Relaxed crystal structures

Hg4TeS3 (Pmn21), relaxed in r2SCANh:
{"group": "Pmn2_1", "cell": {"a": 8.577, "b": 7.414, "c": 7.024}, "sites": [["Hg", "2a", 0, 0.1526, 0], ["Hg", "2a", 0, 0.8077, 0.4663], ["Hg", "4b", 0.2365, 0.6553, 0.9593], ["Te", "2a", 0, 0.1648, 0.5985], ["S", "2a", 0, 0.8207, 0.0989], ["S", "4b", 0.2469, 0.3338, 0.095]]}

Zn4TeSe3 (Pmn21), relaxed in r2SCAN+rVV10:
{"group": "Pmn2_1", "cell": {"a": 8.117, "b": 7.024, "c": 6.676}, "sites": [["Zn", "2a", 0, 0.1609, 0], ["Zn", "2a", 0, 0.8142, 0.4751], ["Zn", "4b", 0.2394, 0.6591, 0.9744], ["Te", "2a", 0, 0.1643, 0.6079], ["Se", "2a", 0, 0.8266, 0.1079], ["Se", "4b", 0.2486, 0.3346, 0.1072]]}

Hg4TeS3 (R3m), relaxed in r2SCAN+rVV10:
{"group": "R3m", "cell": {"a": 4.273, "c": 42.082}, "sites": [["Hg", "3a", 0, 0, 0], ["Hg", "3a", 0, 0, 0.2368], ["Hg", "3a", 0, 0, 0.4905], ["Hg", "3a", 0, 0, 0.7448], ["Te", "3a", 0, 0, 0.3036], ["S", "3a", 0, 0, 0.0598], ["S", "3a", 0, 0, 0.5514], ["S", "3a", 0, 0, 0.8056]]}
